Relaxed crystal structures

Sc3ZrO (Pm-3m), no spin, relaxed in r2SCAN+rVV10:
{"group": "Pm-3m", "cell": {"a": 4.507}, "sites": [["Sc", "3c", 0, 0.5, 0.5], ["Zr", "1a", 0, 0, 0], ["O", "1b", 0.5, 0.5, 0.5]]}

Sc3TiO (Pm-3m), relaxed in r2SCAN+rVV10:
{"group": "Pm-3m", "cell": {"a": 4.463}, "sites": [["Sc", "3c", 0, 0.5, 0.5], ["Ti", "1a", 0, 0, 0], ["O", "1b", 0.5, 0.5, 0.5]]}

Y3ZrO (Pm-3m), relaxed in r2SCAN+rVV10:
{"group": "Pm-3m", "cell": {"a": 4.867}, "sites": [["Y", "3c", 0, 0.5, 0.5], ["Zr", "1a", 0, 0, 0], ["O", "1b", 0.5, 0.5, 0.5]]}

Sc3TiO (Pm-3m), no spin, relaxed in r2SCAN+rVV10:
{"group": "Pm-3m", "cell": {"a": 4.433}, "sites": [["Sc", "3c", 0, 0.5, 0.5], ["Ti", "1a", 0, 0, 0], ["O", "1b", 0.5, 0.5, 0.5]]}

Y3ZrO (Pm-3m), no spin, relaxed in r2SCAN+rVV10:
{"group": "Pm-3m", "cell": {"a": 4.824}, "sites": [["Y", "3c", 0, 0.5, 0.5], ["Zr", "1a", 0, 0, 0], ["O", "1b", 0.5, 0.5, 0.5]]}
